Relaxed crystal structures

Hf2Rh (I4/mcm), relaxed in r2SCAN+rVV10:
{"group": "I4/mcm", "cell": {"a": 6.385, "c": 5.643}, "sites": [["Rh", "4a", 0, 0, 0.25], ["Hf", "8h", 0.1707, 0.6707, 0]]}

RhBi2 (I4/mcm), relaxed in PBE:
{"group": "I4/mcm", "cell": {"a": 6.86, "c": 6.062}, "sites": [["Rh", "4a", 0, 0, 0.25], ["Bi", "8h", 0.1685, 0.6685, 0]]}

RhPb2 (I4/mmm), relaxed in r2SCAN+rVV10:
{"group": "I4/mmm", "cell": {"a": 3.301, "c": 12.829}, "sites": [["Rh", "2a", 0, 0, 0], ["Pb", "4e", 0, 0, 0.3664]]}

RhBi2 (C2/m), relaxed in r2SCAN+rVV10:
{"group": "C2/m", "cell": {"a": 13.8, "b": 4.9, "c": 4.853, "beta": 92.61}, "sites": [["Rh", "4i", 0.0509, 0, 0.2569], ["Bi", "4i", 0.1479, 0, 0.79], ["Bi", "4i", 0.6228, 0, 0.3486]]}

RhBi2 (C2/m), relaxed in r2SCAN+rVV10:
{"group": "C2/m", "cell": {"a": 13.243, "b": 3.987, "c": 6.158, "beta": 112.17}, "sites": [["Rh", "4i", 0.2639, 0, 0.1897], ["Bi", "4i", 0.35, 0, 0.6785], ["Bi", "4i", 0.9079, 0, 0.2217]]}

RhTl2 (I4/mcm), relaxed in PBE:
{"group": "I4/mcm", "cell": {"a": 6.705, "c": 5.949}, "sites": [["Rh", "4a", 0, 0, 0.25], ["Tl", "8h", 0.1757, 0.6757, 0]]}

Th2Rh (I4/mcm), relaxed in r2SCAN+rVV10:
{"group": "I4/mcm", "cell": {"a": 7.157, "c": 5.953}, "sites": [["Rh", "4a", 0, 0, 0.25], ["Th", "8h", 0.1658, 0.6658, 0]]}

RhHg2 (P4/mmm), relaxed in r2SCAN+rVV10:
{"group": "P4/mmm", "cell": {"a": 4.558, "c": 3.022}, "sites": [["Rh", "1a", 0, 0, 0], ["Hg", "2e", 0, 0.5, 0.5]]}
